Relaxed structures from a DFT study of W substituting for Rh at the Σ3 (111)[1-10] symmetric tilt grain boundary in CsCl-type RhAl

They can include metastable forms and reference structures, such as a clean host or a free molecule. Learned potentials proposed many of the starting structures, and made any amorphous part.

A periodic cell (Al64Rh63W), relaxed in r2SCAN:
128
Lattice="11.9142 0 0 0 11.9142 0 0 0 11.9142" pbc="T T T"
Rh 3.031 0 0.001
Rh 5.955 0 0
Rh 8.879 0 0
W 11.913 0 0.001
Rh 2.987 2.989 0.001
Rh 5.955 2.981 0
Rh 8.923 2.99 0
Rh 11.912 3.034 0.001
Rh 2.979 5.957 0.001
Rh 5.955 5.957 0
Rh 8.932 5.958 0
Rh 11.913 5.957 0
Rh -0.001 8.881 0
Rh 2.988 8.924 0
Rh 5.956 8.934 0
Rh 8.924 8.925 0
Al 1.486 1.489 1.488
Al 4.466 1.487 1.487
Al 7.445 1.486 1.487
Al 10.424 1.489 1.489
Al 1.485 4.468 1.487
Al 4.466 4.468 1.489
Al 7.445 4.468 1.489
Al 10.426 4.469 1.487
Al 1.485 7.446 1.487
Al 4.466 7.447 1.489
Al 7.446 7.447 1.489
Al 10.426 7.446 1.487
Al 1.487 10.425 1.489
Al 4.466 10.428 1.487
Al 7.445 10.428 1.487
Al 10.425 10.426 1.488
Rh -0.001 0.001 3.033
Rh 2.988 0.001 2.99
Rh 5.956 0 2.981
Rh 8.924 0 2.99
Rh 2.976 2.977 2.978
Rh 5.956 2.978 2.979
Rh 8.935 2.977 2.978
Rh 11.913 2.989 2.99
Rh 2.977 5.957 2.979
Rh 5.956 5.957 2.981
Rh 8.934 5.957 2.979
Rh 11.913 5.957 2.981
Rh 2.976 8.937 2.978
Rh 5.956 8.936 2.979
Rh 8.936 8.938 2.978
Rh 11.913 8.925 2.99
Al 1.484 1.487 4.468
Al 4.466 1.489 4.468
Al 7.445 1.489 4.468
Al 10.427 1.486 4.468
Al 1.486 4.468 4.468
Al 4.465 4.466 4.466
Al 7.447 4.467 4.467
Al 10.424 4.468 4.468
Al 1.487 7.447 4.468
Al 4.465 7.447 4.467
Al 7.447 7.448 4.466
Al 10.425 7.447 4.468
Al 1.485 10.428 4.468
Al 4.466 10.426 4.468
Al 7.445 10.426 4.468
Al 10.427 10.428 4.468
Rh 2.979 0 5.957
Rh 5.956 0 5.958
Rh 8.932 0 5.958
Rh 11.913 0 5.957
Rh 2.977 2.978 5.958
Rh 5.955 2.98 5.958
Rh 8.934 2.979 5.958
Rh 11.912 2.98 5.957
Rh 2.979 5.957 5.957
Rh 5.956 5.957 5.958
Rh 8.932 5.958 5.958
Rh 11.913 5.957 5.958
Rh 2.977 8.935 5.957
Rh 5.956 8.934 5.957
Rh 8.934 8.936 5.957
Rh 11.913 8.934 5.958
Al 1.484 1.486 7.447
Al 4.466 1.488 7.447
Al 7.445 1.489 7.447
Al 10.426 1.487 7.447
Al 1.486 4.468 7.447
Al 4.464 4.467 7.449
Al 7.447 4.467 7.448
Al 10.424 4.468 7.447
Al 1.487 7.447 7.447
Al 4.465 7.448 7.449
Al 7.447 7.448 7.449
Al 10.425 7.447 7.447
Al 1.484 10.428 7.447
Al 4.466 10.426 7.447
Al 7.445 10.426 7.447
Al 10.427 10.428 7.447
Rh 2.987 0 8.925
Rh 5.955 0 8.934
Rh 8.923 0 8.925
Rh 11.912 -0.001 8.882
Rh 2.975 2.977 8.937
Rh 5.955 2.978 8.936
Rh 8.935 2.977 8.937
Rh 11.913 2.989 8.925
Rh 2.977 5.957 8.936
Rh 5.955 5.957 8.934
Rh 8.934 5.957 8.936
Rh 11.912 5.957 8.934
Rh 2.976 8.937 8.937
Rh 5.955 8.936 8.936
Rh 8.935 8.937 8.937
Rh 11.912 8.925 8.925
Al 1.486 1.488 10.428
Al 4.465 1.486 10.428
Al 7.445 1.486 10.428
Al 10.424 1.489 10.426
Al 1.485 4.468 10.428
Al 4.465 4.468 10.426
Al 7.445 4.468 10.426
Al 10.426 4.469 10.428
Al 1.485 7.446 10.428
Al 4.466 7.447 10.426
Al 7.445 7.447 10.426
Al 10.426 7.446 10.428
Al 1.487 10.425 10.426
Al 4.466 10.428 10.428
Al 7.445 10.428 10.428
Al 10.425 10.426 10.427

A periodic cell (Al56Rh55W), relaxed in r2SCAN with the first 20 atoms held:
112
Lattice="8.4246 0 0 4.2123 7.2959 0 0 0 24.8671" pbc="T T T"
Rh 2.106 1.216 0
Rh 6.318 1.216 0
Rh 4.212 4.864 0
Rh 8.425 4.864 0
Al 0 0 1.223
Al 4.212 0 1.223
Al 2.106 3.648 1.223
Al 6.318 3.648 1.223
Rh 4.212 2.432 1.934
Rh 8.425 2.432 1.934
Rh 6.318 6.08 1.934
Rh 10.531 6.08 1.934
Rh 4.212 2.432 22.933
Rh 8.425 2.432 22.933
Rh 6.318 6.08 22.933
Rh 10.531 6.08 22.933
Al 0 0 23.644
Al 4.212 0 23.644
Al 2.106 3.648 23.644
Al 6.318 3.648 23.644
Al 2.106 1.216 2.71
Al 6.318 1.216 2.71
Al 4.212 4.864 2.71
Al 8.424 4.864 2.71
Rh 2.106 3.647 3.676
Rh 6.319 3.647 3.676
Rh 4.212 7.295 3.676
Rh 8.425 7.295 3.676
Al 4.212 2.431 4.478
Al 8.425 2.431 4.479
Al 6.319 6.079 4.479
Al 10.53 6.079 4.479
Rh 2.108 1.215 5.356
Rh 6.317 1.216 5.356
Rh 4.212 4.86 5.356
Rh 8.425 4.862 5.358
Al 2.106 3.646 6.216
Al 6.319 3.646 6.216
Al 4.212 7.293 6.216
Al 8.425 7.293 6.215
Rh 4.213 2.429 7.075
Rh 8.425 2.428 7.068
Rh 6.318 6.077 7.068
Rh 10.531 6.077 7.068
Al 2.104 1.21 7.953
Al 6.322 1.21 7.953
Al 4.213 4.863 7.953
Al 8.425 4.86 7.955
Rh 6.326 3.648 8.75
Rh 4.213 7.292 8.748
Rh 8.425 7.284 8.749
Rh 10.524 3.647 8.75
Al 4.213 2.427 9.704
Al 8.425 2.425 9.725
Al 6.316 6.077 9.725
Al 10.534 6.077 9.725
Rh 2.101 1.208 10.483
Rh 6.326 1.207 10.482
Rh 4.213 4.867 10.482
Rh 8.425 4.86 10.504
Al 6.322 3.644 11.222
Al 10.528 3.646 11.223
Al 4.213 7.291 11.208
Al 8.426 7.288 11.222
W 4.212 2.43 12.434
Rh 8.425 2.407 12.434
Rh 6.295 6.094 12.434
Rh 10.554 6.094 12.433
Al 6.321 3.646 13.644
Al 10.527 3.644 13.645
Al 8.423 7.288 13.645
Al 4.212 7.292 13.658
Rh 2.099 1.207 14.385
Rh 6.324 1.208 14.384
Rh 4.212 4.867 14.385
Rh 8.424 4.86 14.363
Al 8.424 2.425 15.142
Al 6.315 6.077 15.142
Al 10.533 6.077 15.142
Al 4.211 2.427 15.164
Rh 6.325 3.647 16.117
Rh 10.523 3.648 16.117
Rh 4.212 7.292 16.119
Rh 8.425 7.284 16.117
Al 2.103 1.21 16.914
Al 6.321 1.21 16.914
Al 4.212 4.863 16.914
Al 8.424 4.86 16.912
Rh 4.212 2.429 17.792
Rh 8.424 2.428 17.799
Rh 6.318 6.077 17.799
Rh 10.531 6.077 17.799
Al 2.105 3.646 18.651
Al 6.319 3.646 18.651
Al 4.212 7.293 18.651
Al 8.424 7.293 18.652
Rh 2.107 1.216 19.511
Rh 6.317 1.216 19.511
Rh 4.212 4.86 19.511
Rh 8.424 4.862 19.509
Al 4.212 2.431 20.389
Al 8.425 2.431 20.388
Al 6.319 6.079 20.388
Al 10.53 6.079 20.388
Rh 2.106 3.648 21.191
Rh 6.318 3.647 21.191
Rh 4.212 7.295 21.191
Rh 8.424 7.295 21.191
Al 2.106 1.216 22.157
Al 6.319 1.216 22.157
Al 4.212 4.864 22.157
Al 8.425 4.864 22.157

A periodic cell (Al56Rh55W), relaxed in r2SCAN with the first 20 atoms held:
112
Lattice="8.4246 0 0 4.2123 7.2959 0 0 0 24.8671" pbc="T T T"
Rh 2.106 1.216 0
Rh 6.318 1.216 0
Rh 4.212 4.864 0
Rh 8.425 4.864 0
Al 0 0 1.223
Al 4.212 0 1.223
Al 2.106 3.648 1.223
Al 6.318 3.648 1.223
Rh 4.212 2.432 1.934
Rh 8.425 2.432 1.934
Rh 6.318 6.08 1.934
Rh 10.531 6.08 1.934
Rh 4.212 2.432 22.933
Rh 8.425 2.432 22.933
Rh 6.318 6.08 22.933
Rh 10.531 6.08 22.933
Al 0 0 23.644
Al 4.212 0 23.644
Al 2.106 3.648 23.644
Al 6.318 3.648 23.644
Al 2.106 1.216 2.717
Al 6.318 1.216 2.714
Al 4.213 4.863 2.713
Al 8.424 4.863 2.713
Rh 0.001 0 3.677
Rh 4.211 0 3.676
Rh 2.106 3.646 3.677
Rh 6.319 3.647 3.68
Al 4.212 2.43 4.483
Al 8.425 2.43 4.483
Al 6.319 6.079 4.482
Al 10.531 6.079 4.478
Rh 2.106 1.215 5.37
Rh 6.319 1.213 5.358
Rh 4.211 4.863 5.357
Rh 8.426 4.863 5.357
Al 2.106 3.644 6.219
Al 6.319 3.645 6.224
Al 4.213 7.294 6.219
Al 8.424 7.294 6.219
Rh 4.216 2.43 7.07
Rh 8.421 2.43 7.07
Rh 6.318 6.073 7.07
Rh 10.531 6.076 7.066
Al 2.107 1.212 8.001
Al 6.319 1.217 7.958
Al 4.216 4.857 7.958
Al 8.421 4.857 7.958
Rh 10.531 3.653 8.746
Rh 8.433 7.286 8.746
Rh 12.629 7.286 8.746
Rh 6.319 3.644 8.77
Al 4.19 2.414 9.733
Al 8.448 2.414 9.734
Al 6.319 6.101 9.733
Al 10.531 6.075 9.686
Rh 6.319 1.226 10.507
Rh 4.225 4.852 10.508
Rh 8.412 4.852 10.509
W 2.108 1.211 10.75
Al 6.318 3.643 11.231
Al 10.531 3.734 11.208
Al 8.504 7.246 11.207
Al 12.56 7.246 11.208
Rh 10.53 6.078 12.443
Rh 4.252 2.457 12.5
Rh 8.386 2.457 12.5
Rh 6.318 6.031 12.5
Al 0.007 0 13.644
Al 4.204 0 13.644
Al 2.106 3.634 13.645
Al 6.318 3.644 13.671
Rh 2.105 1.211 14.296
Rh 6.318 1.207 14.378
Rh 4.208 4.862 14.379
Rh 8.428 4.863 14.379
Al 4.209 2.427 15.143
Al 8.427 2.427 15.143
Al 6.318 6.078 15.143
Al 10.53 6.075 15.146
Rh 0.007 0 16.105
Rh 4.205 0.001 16.105
Rh 2.106 3.636 16.105
Rh 6.318 3.645 16.121
Al 2.106 1.213 16.896
Al 6.318 1.212 16.913
Al 4.211 4.861 16.913
Al 8.425 4.861 16.914
Rh 4.212 2.429 17.791
Rh 8.424 2.429 17.791
Rh 6.318 6.077 17.792
Rh 10.53 6.077 17.789
Al 2.106 3.644 18.647
Al 4.213 7.295 18.647
Al 8.423 7.295 18.647
Al 6.318 3.646 18.654
Rh 2.106 1.215 19.504
Rh 6.318 1.214 19.505
Rh 4.211 4.863 19.506
Rh 8.425 4.863 19.506
Al 4.212 2.431 20.387
Al 8.425 2.431 20.387
Al 6.318 6.08 20.387
Al 10.531 6.079 20.388
Rh 0 -0.001 21.188
Rh 4.212 -0.001 21.188
Rh 2.106 3.648 21.188
Rh 6.318 3.648 21.19
Al 2.106 1.216 22.155
Al 6.319 1.216 22.156
Al 4.212 4.864 22.156
Al 8.425 4.864 22.157

A slab (Al56Rh55W), relaxed in r2SCAN with the first 20 atoms held:
112
Lattice="8.4246 0 0 4.2123 7.2959 0 0 0 36.31" pbc="T T F"
Rh 4.208 2.438 16.63
Rh 8.42 2.438 16.63
Rh 6.314 6.086 16.63
Rh 10.526 6.086 16.63
Al 4.208 0.006 17.323
Al 8.421 0.006 17.323
Al 6.314 3.654 17.323
Al 10.527 3.654 17.323
Rh 2.102 1.222 18.542
Rh 6.314 1.222 18.542
Rh 4.208 4.87 18.542
Rh 8.42 4.87 18.542
Al 4.208 0.006 19.759
Al 8.421 0.006 19.759
Al 6.314 3.654 19.759
Al 10.527 3.654 19.759
Rh 4.208 2.438 20.448
Rh 8.42 2.438 20.448
Rh 6.314 6.086 20.448
Rh 10.526 6.086 20.448
Rh 10.526 6.081 6.333
Rh 4.03 2.331 6.606
Rh 8.598 2.331 6.606
Rh 6.314 6.288 6.605
Al 10.526 3.855 7.049
Al 8.598 7.195 7.048
Al 12.455 7.195 7.048
Al 6.314 3.65 7.193
W 2.102 1.219 7.662
Rh 6.314 1.246 8.057
Rh 4.234 4.852 8.057
Rh 8.395 4.852 8.057
Al 10.526 6.082 8.831
Al 4.251 2.459 8.979
Al 8.378 2.459 8.978
Al 6.314 6.033 8.978
Rh 0.015 0.014 9.754
Rh 4.188 0.015 9.753
Rh 2.102 3.629 9.755
Rh 6.314 3.651 9.837
Al 2.102 1.219 10.548
Al 6.314 1.198 10.59
Al 4.19 4.878 10.59
Al 8.438 4.878 10.59
Rh 4.205 2.434 11.51
Rh 8.423 2.434 11.51
Rh 6.314 6.087 11.511
Rh 10.526 6.084 11.469
Al 4.208 0.004 12.308
Al 8.42 0.004 12.308
Al 6.314 3.652 12.343
Al 10.526 3.652 12.309
Rh 2.102 1.222 13.191
Rh 6.314 1.217 13.194
Rh 4.204 4.871 13.194
Rh 8.424 4.871 13.194
Al 4.206 2.436 14.083
Al 8.422 2.436 14.083
Al 6.314 6.087 14.083
Al 10.526 6.085 14.069
Rh 4.209 0.004 14.872
Rh 8.419 0.004 14.872
Rh 6.314 3.653 14.877
Rh 10.526 3.655 14.873
Al 2.102 1.222 15.833
Al 6.314 1.22 15.837
Al 4.207 4.87 15.837
Al 8.421 4.87 15.837
Al 2.102 1.222 21.248
Al 6.314 1.222 21.248
Al 4.208 4.87 21.248
Al 8.42 4.87 21.248
Rh 4.208 0.005 22.202
Rh 8.42 0.005 22.202
Rh 6.314 3.654 22.202
Rh 10.526 3.653 22.202
Al 4.208 2.438 23.014
Al 8.42 2.438 23.014
Al 6.314 6.085 23.014
Al 10.526 6.085 23.014
Rh 2.102 1.222 23.878
Rh 6.314 1.222 23.878
Rh 4.208 4.87 23.878
Rh 8.42 4.87 23.878
Al 4.208 0.006 24.754
Al 8.42 0.006 24.754
Al 6.314 3.654 24.754
Al 10.526 3.654 24.754
Rh 4.208 2.438 25.589
Rh 8.42 2.438 25.589
Rh 6.314 6.086 25.589
Rh 10.526 6.086 25.589
Al 2.102 1.222 26.477
Al 6.314 1.222 26.477
Al 4.208 4.87 26.477
Al 8.42 4.87 26.477
Rh 4.208 0.007 27.261
Rh 8.42 0.007 27.261
Rh 6.314 3.655 27.261
Rh 10.526 3.655 27.261
Al 4.208 2.439 28.318
Al 8.42 2.439 28.318
Al 6.314 6.087 28.318
Al 10.526 6.087 28.318
Rh 2.102 1.223 28.962
Rh 6.314 1.223 28.962
Rh 4.208 4.871 28.962
Rh 8.42 4.871 28.962
Al 4.208 0.006 29.82
Al 8.42 0.006 29.82
Al 6.314 3.654 29.82
Al 10.526 3.654 29.82

A slab (Al56Rh55W), relaxed in r2SCAN with the first 20 atoms held:
112
Lattice="8.4246 0 0 4.2123 7.2959 0 0 0 36.31" pbc="T T F"
Rh 4.208 2.438 16.63
Rh 8.42 2.438 16.63
Rh 6.314 6.086 16.63
Rh 10.526 6.086 16.63
Al 4.208 0.006 17.323
Al 8.421 0.006 17.323
Al 6.314 3.654 17.323
Al 10.527 3.654 17.323
Rh 2.102 1.222 18.542
Rh 6.314 1.222 18.542
Rh 4.208 4.87 18.542
Rh 8.42 4.87 18.542
Al 4.208 0.006 19.759
Al 8.421 0.006 19.759
Al 6.314 3.654 19.759
Al 10.527 3.654 19.759
Rh 4.208 2.438 20.448
Rh 8.42 2.438 20.448
Rh 6.314 6.086 20.448
Rh 10.526 6.086 20.448
Rh 8.421 2.46 6.524
Rh 6.332 6.076 6.524
Rh 10.509 6.076 6.524
Al 8.421 0.007 7.089
Al 6.326 3.661 7.168
Al 10.516 3.661 7.168
Al 8.421 7.29 7.169
Rh 2.127 1.237 8.084
Rh 6.289 1.237 8.084
Rh 4.208 4.841 8.082
Rh 8.421 4.87 8.119
Al 4.208 2.438 8.775
Al 8.421 2.436 8.904
Al 6.313 6.088 8.904
Al 10.529 6.088 8.904
Rh 4.208 0.019 9.799
Rh 8.421 0.006 9.816
Rh 2.113 3.648 9.798
Rh 6.304 3.648 9.798
Al 2.106 1.224 10.59
Al 6.311 1.224 10.59
Al 4.208 4.865 10.59
Al 8.421 4.87 10.6
Rh 4.208 2.438 11.494
Rh 8.42 2.443 11.501
Rh 6.318 6.084 11.501
Rh 10.523 6.084 11.501
Al 4.208 0.008 12.32
Al 8.42 0.005 12.323
Al 6.312 3.652 12.32
Al 10.529 3.652 12.32
Rh 2.1 1.221 13.198
Rh 6.316 1.221 13.198
Rh 4.208 4.872 13.198
Rh 8.42 4.87 13.206
Al 4.208 2.437 14.065
Al 8.42 2.437 14.075
Al 6.314 6.085 14.075
Al 10.527 6.085 14.075
Rh 4.208 0.007 14.877
Rh 8.42 0.005 14.878
Rh 6.313 3.653 14.878
Rh 10.528 3.652 14.878
Al 2.102 1.222 15.833
Al 6.314 1.222 15.833
Al 4.208 4.87 15.832
Al 8.42 4.87 15.835
Al 2.1 1.221 21.246
Al 6.315 1.221 21.246
Al 4.208 4.871 21.246
Al 8.42 4.869 21.238
Rh 4.208 0.001 22.205
Rh 8.42 0.005 22.204
Rh 6.317 3.655 22.205
Rh 10.523 3.655 22.205
Al 4.208 2.437 22.976
Al 8.42 2.433 23.013
Al 6.31 6.087 23.013
Al 10.53 6.087 23.013
Rh 2.1 1.22 23.882
Rh 6.315 1.22 23.882
Rh 4.208 4.87 23.881
Rh 8.42 4.869 23.88
Al 8.42 0.004 24.758
Al 6.319 3.655 24.761
Al 10.52 3.655 24.761
Al 8.42 7.293 24.761
Rh 4.207 2.436 25.523
Rh 8.42 2.427 25.602
Rh 6.306 6.088 25.601
Rh 10.534 6.088 25.601
Al 8.42 4.867 26.441
Al 2.095 1.215 26.506
Al 6.32 1.215 26.506
Al 4.207 4.876 26.505
Rh 8.42 0.004 27.298
Rh 6.325 3.657 27.279
Rh 10.514 3.658 27.279
Rh 8.42 7.285 27.279
Al 4.207 2.435 27.948
Al 8.42 2.401 28.323
Al 6.284 6.1 28.32
Al 10.556 6.101 28.321
Rh 8.42 4.867 28.915
Rh 2.163 1.256 29.077
Rh 6.25 1.257 29.078
Rh 4.208 4.798 29.074
Al 8.42 0.003 29.809
Al 6.498 3.758 29.958
Al 10.343 3.756 29.956
Al 8.419 7.086 29.953
W 4.21 2.436 30.404

A slab (Al56Rh55W, net moment 2 μB), relaxed in r2SCAN with the first 20 atoms held:
112
Lattice="8.4246 0 0 4.2123 7.2959 0 0 0 36.31" pbc="T T F"
Rh 4.208 2.438 16.63
Rh 8.42 2.438 16.63
Rh 6.314 6.086 16.63
Rh 10.526 6.086 16.63
Al 4.208 0.006 17.323
Al 8.421 0.006 17.323
Al 6.314 3.654 17.323
Al 10.527 3.654 17.323
Rh 2.102 1.222 18.542
Rh 6.314 1.222 18.542
Rh 4.208 4.87 18.542
Rh 8.42 4.87 18.542
Al 4.208 0.006 19.759
Al 8.421 0.006 19.759
Al 6.314 3.654 19.759
Al 10.527 3.654 19.759
Rh 4.208 2.438 20.448
Rh 8.42 2.438 20.448
Rh 6.314 6.086 20.448
Rh 10.526 6.086 20.448
Rh 8.42 2.46 6.524
Rh 6.332 6.076 6.524
Rh 10.508 6.076 6.524
Al 8.42 0.007 7.089
Al 6.325 3.661 7.168
Al 10.515 3.661 7.168
Al 8.42 7.289 7.169
Rh 2.127 1.236 8.084
Rh 6.289 1.236 8.084
Rh 4.208 4.841 8.082
Rh 8.42 4.87 8.119
Al 4.208 2.438 8.775
Al 8.42 2.436 8.904
Al 6.312 6.087 8.904
Al 10.528 6.087 8.904
Rh 4.208 0.019 9.799
Rh 8.42 0.006 9.817
Rh 2.112 3.648 9.798
Rh 6.303 3.648 9.798
Al 2.105 1.224 10.59
Al 6.311 1.224 10.59
Al 4.208 4.865 10.59
Al 8.42 4.869 10.6
Rh 4.208 2.438 11.494
Rh 8.42 2.443 11.502
Rh 6.318 6.084 11.501
Rh 10.522 6.084 11.501
Al 4.208 0.008 12.32
Al 8.42 0.005 12.323
Al 6.312 3.652 12.32
Al 10.529 3.652 12.32
Rh 2.1 1.221 13.198
Rh 6.316 1.221 13.198
Rh 4.208 4.872 13.198
Rh 8.42 4.87 13.207
Al 4.208 2.437 14.065
Al 8.42 2.437 14.075
Al 6.314 6.085 14.075
Al 10.526 6.085 14.075
Rh 4.208 0.007 14.877
Rh 8.42 0.005 14.879
Rh 6.312 3.652 14.878
Rh 10.528 3.652 14.878
Al 2.102 1.222 15.833
Al 6.314 1.222 15.833
Al 4.208 4.87 15.832
Al 8.42 4.87 15.834
Al 2.1 1.221 21.245
Al 6.316 1.221 21.245
Al 4.208 4.872 21.245
Al 8.42 4.87 21.237
Rh 4.208 0.001 22.206
Rh 8.42 0.005 22.205
Rh 6.318 3.655 22.206
Rh 10.523 3.655 22.206
Al 4.208 2.437 22.972
Al 8.42 2.432 23.012
Al 6.31 6.087 23.012
Al 10.53 6.087 23.012
Rh 2.099 1.22 23.883
Rh 6.316 1.22 23.883
Rh 4.208 4.871 23.882
Rh 8.42 4.868 23.882
Al 8.42 0.004 24.759
Al 6.32 3.656 24.759
Al 10.52 3.655 24.759
Al 8.42 7.292 24.759
Rh 4.208 2.435 25.517
Rh 8.42 2.425 25.605
Rh 6.305 6.088 25.604
Rh 10.535 6.088 25.604
Al 8.42 4.867 26.441
Al 2.093 1.214 26.504
Al 6.322 1.214 26.504
Al 4.208 4.877 26.503
Rh 8.42 0.004 27.31
Rh 6.324 3.657 27.279
Rh 10.516 3.656 27.279
Rh 8.42 7.286 27.278
Al 4.208 2.433 27.936
Al 8.42 2.402 28.326
Al 6.285 6.099 28.325
Al 10.555 6.099 28.324
Rh 8.42 4.867 28.914
Rh 2.179 1.264 29.079
Rh 6.237 1.263 29.079
Rh 4.208 4.778 29.076
Al 8.42 0.002 29.817
Al 8.421 7.091 29.944
Al 6.498 3.754 29.952
Al 10.342 3.755 29.952
W 4.208 2.439 30.432
